Relaxed surfaces of NaHg5Pd3 (P4/nmm)

Miller indices refer to the conventional cell with roughly a = 4.3 Å, c = 18.4 Å. A slab's termination, or an adsorbate's site, needn't be the most stable one. Unless it was free, the lattice is the bulk crystal's, which may come from another functional.

A (001) slab (10 Hg, 2 Na and 6 Pd atoms), relaxed in r2SCAN:
18
Lattice="4.3437 0 0 0 4.3437 0 0 0 31.4412" pbc="T T F"
Na 3.258 3.258 7.479
Hg 1.086 1.086 7.837
Hg 3.258 1.086 10.095
Hg 1.086 3.258 10.095
Pd 1.086 1.086 12.005
Pd 3.258 3.258 11.994
Hg 3.258 1.086 13.86
Hg 1.086 3.258 13.86
Pd 1.086 1.086 15.704
Pd 3.258 3.258 15.737
Hg 3.258 1.086 17.581
Hg 1.086 3.258 17.581
Pd 1.086 1.086 19.447
Pd 3.258 3.258 19.436
Hg 3.258 1.086 21.346
Hg 1.086 3.258 21.346
Hg 3.258 3.258 23.605
Na 1.086 1.086 23.962
